Relaxed structures from a DFT study of interstitial H near the interface of nitrided SiO2 on 4H-SiC(11-20)

They can include metastable forms and reference structures, such as a clean host or a free molecule. Learned potentials proposed many of the starting structures, and made any amorphous part.

A periodic cell (C68H5N12O60Si107, charge -1), relaxed in r2SCAN:
252
Lattice="10.6618 0 0 0 10.0772 0 0.2082 1.0451 27.3764" pbc="T T T"
Si 2.639 0.191 0.591
C 2.726 2.153 0.556
Si 0.95 2.904 0.629
Si 8.021 0.422 0.73
Si 9.951 5.408 0.678
Si 6.203 7.839 0.71
C 6.305 9.713 0.706
Si 6.269 2.877 0.783
Si 4.588 5.309 0.774
Si 0.943 7.863 0.761
N 1.009 9.627 0.85
N 7.852 2.174 0.912
N 6.212 4.629 0.9
N 0.877 4.666 0.853
N 4.627 7.061 0.907
N 10.015 7.159 0.9
C 0.04 2.151 2.128
C 8.933 4.693 2.125
C 3.618 9.684 2.129
Si 0.075 0.261 2.167
Si 5.375 0.288 2.202
C 5.345 2.171 2.246
Si 3.58 2.768 2.196
Si 8.91 2.802 2.175
C 3.581 4.666 2.217
Si 1.818 5.297 2.202
Si 7.163 5.31 2.199
C 1.874 7.178 2.22
C 7.204 7.197 2.158
Si 3.646 7.777 2.207
Si 8.981 7.823 2.181
C 8.961 9.724 2.165
Si 2.716 0.244 3.71
Si 8.066 0.273 3.739
C 2.689 2.144 3.722
Si 0.914 2.777 3.719
C 0.93 4.67 3.747
Si 9.817 5.309 3.727
Si 6.295 7.825 3.736
C 0.935 9.713 3.74
C 6.282 9.717 3.735
C 8.06 2.177 3.751
Si 6.267 2.793 3.764
C 6.281 4.687 3.76
Si 4.49 5.3 3.76
C 4.513 7.202 3.767
C 9.827 7.21 3.753
Si 0.954 7.819 3.754
Si 0.054 0.266 5.284
Si 5.388 0.266 5.28
C 0.043 2.161 5.272
C 5.374 2.162 5.289
Si 3.592 2.778 5.271
Si 8.931 2.789 5.29
C 3.597 4.668 5.286
C 8.932 4.679 5.274
Si 1.819 5.3 5.285
Si 7.157 5.311 5.293
C 1.834 7.198 5.289
C 7.168 7.206 5.282
Si 3.614 7.824 5.292
Si 8.943 7.828 5.29
C 3.607 9.713 5.267
C 8.938 9.716 5.284
Si 2.714 0.268 6.818
Si 8.046 0.272 6.827
C 2.706 2.161 6.812
C 8.038 2.167 6.828
Si 0.929 2.785 6.815
Si 6.26 2.79 6.826
C 0.931 4.674 6.821
C 6.265 4.679 6.827
Si 4.486 5.306 6.824
Si 9.82 5.309 6.82
C 4.494 7.202 6.83
C 9.826 7.204 6.826
Si 0.941 7.825 6.825
Si 6.271 7.829 6.822
C 0.938 9.714 6.829
C 6.267 9.717 6.826
C 5.367 2.168 8.355
C 10.699 2.163 8.352
Si 3.59 2.788 8.356
Si 8.923 2.788 8.371
C 3.594 4.678 8.353
C 8.926 4.678 8.357
Si 1.817 5.307 8.36
Si 7.151 5.313 8.364
C 1.827 7.203 8.355
C 7.158 7.207 8.357
Si 3.603 7.828 8.369
Si 8.934 7.828 8.365
C 3.599 9.717 8.364
C 8.931 9.718 8.368
Si 10.709 10.347 8.376
Si 5.376 10.351 8.37
C 2.694 2.164 9.89
C 8.025 2.168 9.908
Si 0.914 2.784 9.9
Si 6.25 2.794 9.895
C 0.922 4.673 9.891
C 6.259 4.685 9.895
Si 4.484 5.313 9.89
Si 9.808 5.306 9.904
C 4.496 7.21 9.904
C 9.823 7.203 9.896
Si 0.941 7.825 9.896
Si 6.272 7.835 9.901
C 0.933 9.715 9.926
C 6.263 9.722 9.912
Si 2.712 10.346 9.917
Si 8.041 10.351 9.915
C 5.365 2.179 11.42
C 10.674 2.161 11.429
Si 3.572 2.793 11.429
C 3.604 4.688 11.414
C 8.904 4.675 11.443
Si 1.817 5.297 11.427
Si 7.132 5.324 11.442
C 1.833 7.205 11.413
C 7.157 7.225 11.433
Si 8.945 7.834 11.439
Si 8.893 2.78 11.467
Si 3.616 7.831 11.454
C 3.601 9.724 11.466
C 8.919 9.726 11.458
Si 10.7 10.341 11.484
Si 5.386 10.357 11.466
C 2.632 2.167 12.965
C 7.99 2.163 13.047
Si 0.864 2.748 12.996
Si 6.215 2.813 12.986
C 0.907 4.655 12.965
C 6.248 4.7 13.002
Si 4.466 5.331 12.98
Si 9.823 5.314 12.961
C 4.533 7.212 13.012
C 9.865 7.203 12.964
Si 0.974 7.821 12.974
Si 6.298 7.836 13.011
Si 8.051 10.335 13.043
Si 2.696 10.362 13.019
C 0.935 9.707 13.076
C 6.272 9.74 13.053
N 5.154 2.21 14.235
N 1.986 7.141 14.229
N 10.551 2.027 14.306
N 3.459 4.669 14.254
N 7.3 7.158 14.298
Si 3.562 2.919 14.387
Si 1.86 5.405 14.403
N 8.992 9.607 14.367
Si 8.974 2.797 14.544
C 8.982 4.697 14.541
Si 7.214 5.389 14.478
Si 3.568 7.838 14.496
Si 8.914 7.842 14.458
C 3.631 9.714 14.521
Si 5.318 10.543 14.501
Si 10.59 10.355 14.572
H 3.087 10.053 15.414
O 0.9 5.187 15.716
H 8.403 2.299 15.812
O 2.829 2.561 15.784
O 6.432 4.865 15.776
O 9.626 7.129 15.757
O 6.198 10.465 15.845
Si 9.962 5.517 15.923
O 4.134 7.219 15.879
O 0.459 9.902 16.063
O 4.064 4.56 17.004
Si 5.659 4.831 17.196
Si 3.236 3.184 17.253
O 9.529 5.04 17.402
Si 4.609 7.411 17.42
Si 6.276 10.031 17.399
O 5.157 8.896 17.578
O 7.768 9.439 17.603
Si 0.542 9.925 17.708
O 5.759 6.341 17.776
O 4.166 2.143 17.984
O 1.865 3.526 18.038
O 6.287 3.711 18.123
O 0.37 1.381 18.15
O 1.977 9.39 18.23
O 6.151 1.042 18.537
O 3.377 7.237 18.455
O 10.088 9.053 18.503
Si 5.539 2.532 19.041
Si 0.938 2.623 18.997
Si 9.864 4.983 18.985
Si 8.551 9.276 19.005
O 0.427 6.008 19.305
Si 2.766 8.464 19.311
O 10.315 3.501 19.435
O 7.882 7.982 19.731
O 8.612 5.458 19.9
H 4.555 3.119 20.005
O 3.982 9.249 20.028
O 8.465 10.5 20.065
O 1.813 2.139 20.264
O 6.717 2.532 20.294
O 1.777 7.908 20.476
Si 0.656 6.781 20.712
Si 8.423 6.846 20.729
Si 7.359 1.246 20.951
O 9.89 7.384 21.205
Si 4.635 9.781 21.407
O 6.191 10.222 21.382
Si 2.379 1.819 21.721
O 3.745 0.988 21.805
O 1.052 5.725 21.887
O 7.47 6.612 22.012
O 8.183 1.863 22.25
O 1.19 0.989 22.474
O 4.397 8.592 22.496
O 2.694 3.145 22.612
O 9.722 4.114 22.665
O 7.053 4.194 22.968
Si 8.378 3.247 23.06
Si 0.214 5.164 23.154
Si 6.872 5.777 23.275
O 5.344 6.311 23.565
Si 4.991 7.898 23.815
O 10.224 6.375 23.985
O 6.439 8.55 24.062
Si 1.049 10.861 24.064
Si 2.353 3.394 24.168
O 1.259 4.563 24.226
O 1.939 9.603 24.518
O 10.174 10.723 24.478
O 8.644 2.824 24.623
O 7.721 6 24.654
O 1.678 2.075 24.821
O 3.634 3.752 25.078
Si 9.124 6.668 25.105
O 4.044 8.247 25.111
O 8.922 8.271 25.069
O 7.596 10.543 25.052
Si 8.933 1.355 25.212
Si 7.468 8.952 25.205
Si 2.882 9.185 25.755
Si 4.052 4.012 26.608
O 9.544 6.133 26.582
O 6.928 8.416 26.632
O 3.411 10.505 26.618
O 9.199 1.332 26.808
O 5.603 3.494 26.834
H 0.414 3.641 26.771
O 4.116 5.64 26.843
O 1.914 8.39 26.793
H 5.977 11.104 27.19

A periodic cell (C68H5N12O60Si107, charge +1), relaxed in r2SCAN:
252
Lattice="10.6618 0 0 0 10.0772 0 0.2082 1.0451 27.3764" pbc="T T T"
Si 2.633 0.171 0.604
C 2.724 2.136 0.553
Si 0.947 2.888 0.645
Si 8.014 0.406 0.737
Si 9.949 5.393 0.688
Si 6.197 7.824 0.714
C 6.302 9.696 0.699
Si 6.272 2.861 0.783
N 0.876 4.649 0.845
Si 4.591 5.298 0.784
Si 0.929 7.847 0.777
N 1.002 9.611 0.844
N 7.856 2.157 0.901
N 6.213 4.614 0.891
N 4.62 7.049 0.9
N 10.004 7.143 0.895
C 0.041 2.132 2.129
C 8.933 4.673 2.12
C 7.203 7.177 2.149
C 3.618 9.665 2.123
Si 0.074 0.243 2.174
Si 5.376 0.269 2.202
C 5.349 2.153 2.239
Si 3.586 2.753 2.208
Si 8.911 2.783 2.177
C 3.583 4.648 2.216
Si 1.819 5.279 2.205
Si 7.164 5.291 2.199
C 1.873 7.159 2.216
Si 3.644 7.759 2.211
Si 8.976 7.805 2.185
C 8.961 9.706 2.157
Si 2.718 0.224 3.713
Si 8.068 0.254 3.738
C 2.694 2.123 3.723
C 8.064 2.156 3.747
Si 0.919 2.758 3.725
C 0.934 4.65 3.745
Si 9.821 5.289 3.729
C 9.829 7.189 3.748
Si 6.296 7.805 3.735
C 0.938 9.692 3.738
C 6.285 9.697 3.727
Si 6.272 2.773 3.764
C 6.284 4.667 3.756
Si 4.494 5.28 3.765
C 4.515 7.181 3.764
Si 0.956 7.799 3.757
Si 0.06 0.245 5.285
Si 5.393 0.245 5.274
C 0.05 2.138 5.273
C 5.381 2.14 5.286
Si 3.6 2.756 5.277
Si 8.939 2.767 5.29
C 3.603 4.646 5.289
C 8.938 4.656 5.271
Si 1.826 5.278 5.287
Si 7.164 5.289 5.291
C 1.84 7.176 5.286
C 7.174 7.183 5.274
Si 3.619 7.802 5.293
Si 8.948 7.806 5.287
C 3.613 9.691 5.263
C 8.944 9.694 5.277
C 2.717 2.138 6.819
C 8.048 2.142 6.826
Si 0.941 2.762 6.818
Si 6.271 2.766 6.824
C 0.941 4.65 6.822
C 6.274 4.655 6.825
Si 4.496 5.282 6.827
Si 9.83 5.285 6.817
C 4.503 7.178 6.828
C 9.835 7.179 6.82
Si 0.95 7.802 6.823
Si 6.279 7.804 6.815
C 0.947 9.69 6.825
C 6.277 9.692 6.812
Si 2.722 10.321 6.816
Si 8.054 10.325 6.82
C 7.171 7.179 8.347
C 5.381 2.141 8.355
C 10.714 2.137 8.358
Si 3.605 2.763 8.365
Si 8.938 2.762 8.367
C 3.607 4.652 8.362
C 8.939 4.651 8.356
Si 1.83 5.282 8.36
Si 7.165 5.286 8.36
C 1.839 7.177 8.354
Si 3.614 7.803 8.367
Si 8.947 7.802 8.356
C 3.61 9.693 8.358
C 8.944 9.691 8.358
Si 5.388 10.325 8.351
Si 10.72 10.321 8.371
C 2.713 2.139 9.912
C 8.044 2.139 9.909
Si 0.934 2.757 9.902
Si 6.267 2.767 9.891
C 0.94 4.646 9.896
C 6.274 4.655 9.896
Si 4.5 5.285 9.897
Si 9.825 5.278 9.897
C 4.51 7.182 9.906
C 9.84 7.174 9.888
Si 0.956 7.798 9.891
Si 6.287 7.805 9.885
C 0.948 9.687 9.921
C 6.279 9.692 9.881
Si 2.724 10.32 9.908
Si 8.057 10.322 9.898
C 10.706 2.131 11.441
C 5.384 2.151 11.424
C 8.925 4.643 11.442
C 3.621 4.66 11.436
Si 1.835 5.27 11.426
Si 7.152 5.289 11.433
C 1.851 7.177 11.415
C 7.178 7.186 11.416
Si 8.965 7.802 11.423
C 8.941 9.694 11.441
Si 5.4 10.326 11.413
Si 8.922 2.749 11.459
Si 3.595 2.768 11.454
Si 3.631 7.802 11.452
C 3.613 9.699 11.456
Si 10.719 10.311 11.472
Si 9.847 5.285 12.95
C 2.669 2.147 13.039
C 8.022 2.128 13.04
Si 0.893 2.723 13.009
Si 6.254 2.772 12.978
C 0.933 4.627 12.975
C 6.267 4.662 13.013
Si 4.483 5.293 12.996
C 4.554 7.176 13.027
C 9.889 7.173 12.956
Si 0.997 7.79 12.97
Si 6.32 7.8 12.976
C 6.295 9.695 12.957
Si 2.707 10.339 13.003
Si 8.071 10.301 13.007
C 0.953 9.678 13.075
N 2.012 7.108 14.243
N 10.579 2.003 14.329
N 5.23 2.143 14.262
N 3.495 4.628 14.316
N 7.324 7.14 14.277
Si 1.883 5.372 14.406
Si 8.937 7.819 14.432
N 9.008 9.581 14.35
Si 5.347 10.456 14.373
Si 8.993 2.765 14.533
Si 3.648 2.876 14.462
C 9 4.668 14.537
Si 7.245 5.38 14.453
Si 3.585 7.827 14.489
C 3.649 9.691 14.484
Si 10.598 10.326 14.552
H 3.138 10.052 15.387
O 6.329 10.1 15.602
O 0.92 5.153 15.73
O 9.644 7.113 15.748
H 8.415 2.276 15.805
O 6.466 4.923 15.8
Si 9.98 5.502 15.895
O 4.147 7.346 15.946
O 3.153 2.527 16
O 0.441 9.873 16.074
O 4.162 4.703 17.137
Si 5.752 5.061 17.217
Si 6.384 10.016 17.179
Si 3.344 3.339 17.399
O 9.531 5.05 17.392
Si 4.652 7.602 17.452
O 7.757 9.324 17.618
O 5.13 9.13 17.682
Si 0.534 9.928 17.696
O 6.414 1.415 17.791
O 5.869 6.577 17.753
O 0.446 1.404 18.118
O 1.903 3.596 18.072
O 6.412 4.011 18.251
O 1.935 9.346 18.264
O 4.215 2.525 18.518
O 3.496 7.317 18.555
O 10.076 9.146 18.587
Si 5.827 2.58 18.709
Si 0.936 2.663 18.956
Si 9.851 4.991 18.962
Si 8.524 9.282 19.025
O 0.447 5.97 19.324
O 10.296 3.497 19.411
Si 2.737 8.479 19.368
O 7.937 8.023 19.847
O 8.607 5.465 19.892
O 8.255 10.591 19.96
O 3.828 9.411 20.121
O 6.29 2.348 20.229
O 1.814 2.218 20.268
O 1.802 7.83 20.536
Si 0.682 6.701 20.743
Si 8.441 6.821 20.779
Si 7.189 1.218 20.958
O 9.93 7.272 21.289
Si 4.538 9.809 21.508
O 6.113 10.169 21.455
Si 2.317 1.766 21.689
O 3.743 1.104 21.936
O 1.082 5.58 21.907
O 7.455 6.593 22.029
O 8.026 1.963 22.134
H 2.306 4.092 22.091
O 1.151 0.981 22.456
O 2.577 3.268 22.569
O 9.618 4.138 22.634
O 4.281 8.611 22.556
O 6.945 4.21 22.97
Si 8.272 3.276 23.053
Si 10.768 5.155 23.17
Si 6.823 5.798 23.302
O 5.285 6.318 23.55
Si 4.937 7.897 23.852
O 10.186 6.394 23.974
O 6.394 8.539 24.044
Si 1.02 10.797 24.06
O 1.129 4.501 24.245
Si 2.28 3.418 24.3
O 10.142 10.757 24.438
O 1.908 9.55 24.498
O 8.583 2.804 24.575
O 7.696 5.991 24.66
O 1.738 2.005 24.752
O 8.884 8.28 25.034
O 7.557 10.539 24.989
O 3.6 3.796 25.079
Si 9.091 6.683 25.126
O 4.007 8.222 25.142
Si 8.884 1.348 25.204
Si 7.425 8.951 25.195
Si 2.846 9.166 25.779
Si 4.055 4.012 26.645
O 9.544 6.134 26.572
O 6.901 8.412 26.613
O 3.376 10.501 26.594
O 9.168 1.314 26.78
O 5.602 3.486 26.817
H 0.427 3.617 26.773
O 4.114 5.637 26.84
O 1.87 8.37 26.786
H 5.97 11.091 27.187

A periodic cell (C68H5N12O60Si107, charge +1), relaxed in r2SCAN:
252
Lattice="10.6618 0 0 0 10.0772 0 0.2082 1.0451 27.3764" pbc="T T T"
Si 2.625 0.177 0.605
C 2.714 2.136 0.565
Si 0.939 2.884 0.642
Si 8.006 0.398 0.739
Si 9.947 5.394 0.671
Si 6.186 7.818 0.714
C 6.294 9.69 0.704
Si 6.26 2.854 0.779
N 0.87 4.648 0.848
Si 4.581 5.29 0.779
Si 0.925 7.846 0.779
N 7.847 2.15 0.904
N 6.205 4.608 0.892
N 4.613 7.042 0.905
N 10 7.142 0.897
N 0.996 9.609 0.853
C 0.035 2.13 2.135
C 8.928 4.67 2.111
C 7.197 7.173 2.15
C 3.611 9.661 2.128
Si 0.068 0.241 2.176
Si 5.368 0.265 2.203
C 5.342 2.148 2.243
Si 3.577 2.748 2.206
Si 8.905 2.779 2.173
C 3.577 4.644 2.219
Si 1.813 5.275 2.202
Si 7.158 5.285 2.194
C 1.867 7.156 2.222
Si 3.637 7.755 2.21
Si 8.972 7.801 2.183
C 8.956 9.701 2.162
Si 2.714 0.22 3.713
Si 8.064 0.25 3.738
C 2.689 2.119 3.728
C 8.059 2.153 3.748
Si 0.914 2.754 3.724
C 0.93 4.646 3.747
Si 9.817 5.284 3.721
C 9.825 7.184 3.749
Si 6.292 7.8 3.733
C 0.934 9.688 3.743
C 6.281 9.692 3.73
Si 6.267 2.769 3.761
C 6.281 4.662 3.756
Si 4.49 5.276 3.761
C 4.511 7.177 3.766
Si 0.951 7.795 3.757
Si 0.057 0.24 5.286
Si 5.391 0.24 5.273
C 0.047 2.134 5.277
C 5.379 2.135 5.288
Si 3.597 2.752 5.275
Si 8.936 2.762 5.287
C 3.601 4.641 5.29
C 8.936 4.652 5.27
Si 1.823 5.274 5.284
Si 7.161 5.284 5.287
C 1.838 7.171 5.29
C 7.171 7.178 5.275
Si 3.616 7.797 5.291
Si 8.946 7.801 5.285
C 3.611 9.686 5.266
C 8.942 9.689 5.28
C 2.715 2.133 6.821
C 8.047 2.137 6.828
Si 0.939 2.757 6.817
Si 6.27 2.761 6.821
C 0.94 4.645 6.824
C 6.273 4.65 6.825
Si 4.495 5.277 6.824
Si 9.829 5.28 6.812
C 4.502 7.173 6.83
C 9.834 7.174 6.822
Si 0.949 7.796 6.823
Si 6.278 7.799 6.812
C 0.946 9.685 6.831
C 6.276 9.687 6.814
Si 2.721 10.316 6.815
Si 8.053 10.32 6.818
C 7.172 7.174 8.348
Si 5.388 10.319 8.348
C 5.381 2.136 8.355
C 10.715 2.132 8.362
Si 3.606 2.758 8.361
Si 8.938 2.757 8.364
C 3.607 4.647 8.363
C 8.939 4.646 8.356
Si 1.831 5.277 8.358
Si 7.165 5.281 8.355
C 1.84 7.172 8.359
Si 3.615 7.798 8.364
Si 8.947 7.796 8.354
C 3.611 9.687 8.362
C 8.945 9.685 8.36
Si 10.721 10.316 8.372
C 2.715 2.132 9.912
C 8.046 2.133 9.909
Si 0.936 2.751 9.9
Si 6.269 2.761 9.885
C 0.941 4.641 9.899
C 6.275 4.649 9.896
Si 4.5 5.279 9.893
Si 9.827 5.272 9.892
C 4.513 7.176 9.906
C 9.843 7.168 9.89
Si 0.959 7.792 9.894
Si 6.29 7.799 9.882
C 0.951 9.681 9.93
C 6.281 9.686 9.882
Si 2.726 10.314 9.908
Si 8.059 10.316 9.896
C 5.386 2.144 11.42
C 10.71 2.126 11.445
Si 3.597 2.762 11.446
C 8.928 4.637 11.441
C 3.621 4.654 11.436
Si 1.837 5.265 11.427
Si 7.155 5.283 11.428
C 1.853 7.173 11.426
C 7.185 7.179 11.415
Si 3.634 7.796 11.446
Si 8.972 7.795 11.422
C 8.948 9.687 11.443
Si 5.401 10.32 11.409
Si 8.926 2.743 11.454
C 3.614 9.692 11.461
Si 10.724 10.306 11.478
Si 9.848 5.278 12.946
C 2.673 2.14 13.034
C 8.025 2.119 13.035
Si 0.898 2.72 13.006
Si 6.259 2.768 12.967
C 0.936 4.623 12.981
C 6.268 4.657 13.011
Si 4.484 5.284 12.992
C 4.56 7.167 13.016
C 9.898 7.165 12.963
Si 1.008 7.782 12.985
Si 6.325 7.792 12.967
C 6.299 9.686 12.95
Si 2.72 10.335 13.01
Si 8.072 10.292 12.998
C 0.961 9.673 13.105
N 10.577 2.006 14.331
N 5.242 2.139 14.255
N 3.499 4.618 14.321
N 2.031 7.103 14.266
N 7.323 7.134 14.28
N 9.007 9.57 14.349
Si 3.658 2.863 14.446
Si 1.886 5.363 14.417
Si 8.939 7.804 14.43
Si 5.374 10.457 14.369
Si 8.987 2.764 14.525
C 8.991 4.662 14.529
Si 7.236 5.373 14.453
Si 3.614 7.82 14.478
C 3.675 9.687 14.493
Si 10.575 10.339 14.554
H 3.163 10.044 15.397
O 6.42 10.144 15.57
O 0.909 5.146 15.736
H 8.414 2.274 15.8
O 6.456 4.925 15.804
O 9.634 7.1 15.762
Si 9.964 5.479 15.892
O 4.261 7.359 15.91
O 3.172 2.47 15.972
O 0.324 9.956 16.158
O 4.154 4.643 17.146
Si 6.571 10.052 17.134
Si 5.738 5.021 17.224
Si 3.374 3.249 17.384
O 9.483 4.986 17.372
Si 4.747 7.629 17.416
O 8.035 9.477 17.569
O 5.394 9.09 17.67
Si 0.556 10.085 17.733
O 6.544 1.42 17.799
O 5.848 6.52 17.806
O 1.918 3.455 18.028
O 2.051 9.669 18.151
O 0.197 1.451 18.33
O 6.423 3.992 18.258
O 3.485 7.52 18.432
O 4.274 2.429 18.47
Si 5.876 2.548 18.711
O 10.221 9.017 18.835
Si 9.869 5.142 18.927
O 0.267 6.403 18.988
Si 0.947 2.706 19.064
Si 8.506 9.302 19.087
Si 2.859 8.752 19.241
O 10.481 3.765 19.502
O 7.771 8.015 19.714
O 8.637 5.547 19.908
Si 0.253 7.712 19.905
O 4.008 9.508 20.048
O 8.31 10.571 20.049
O 6.332 2.322 20.23
O 1.837 2.182 20.3
O 1.699 8.251 20.275
Si 8.359 6.903 20.752
Si 7.216 1.234 21.031
O 9.821 7.623 21.073
Si 4.569 9.866 21.527
O 6.161 10.185 21.53
H 1.772 5.146 21.718
Si 2.334 1.875 21.799
O 3.751 1.117 21.927
O 0.952 5.633 21.855
O 7.465 6.663 22.043
O 8.046 1.996 22.176
O 1.162 0.989 22.477
O 4.28 8.614 22.501
O 2.561 3.249 22.64
O 9.627 4.121 22.706
O 6.955 4.255 22.945
Si 8.272 3.311 23.108
Si 10.792 5.165 23.184
Si 6.811 5.83 23.31
O 5.272 6.343 23.525
Si 4.907 7.919 23.828
O 10.129 6.432 23.897
O 6.363 8.558 24.044
Si 0.973 10.866 24.08
Si 2.26 3.435 24.241
O 1.149 4.59 24.301
O 10.072 10.784 24.396
O 1.846 9.607 24.54
O 8.498 2.827 24.637
O 7.674 6.022 24.667
O 1.606 2.082 24.821
O 8.861 8.304 25.029
O 7.51 10.55 25.017
O 3.573 3.765 25.093
Si 9.091 6.708 25.099
O 3.963 8.253 25.102
Si 8.845 1.357 25.215
Si 7.396 8.96 25.199
Si 2.813 9.193 25.773
O 9.562 6.156 26.541
Si 4.033 4.001 26.63
O 6.88 8.402 26.613
O 3.372 10.507 26.603
O 9.159 1.296 26.787
O 5.586 3.479 26.823
H 0.402 3.616 26.785
O 4.105 5.63 26.841
O 1.874 8.37 26.797
H 5.964 11.087 27.192
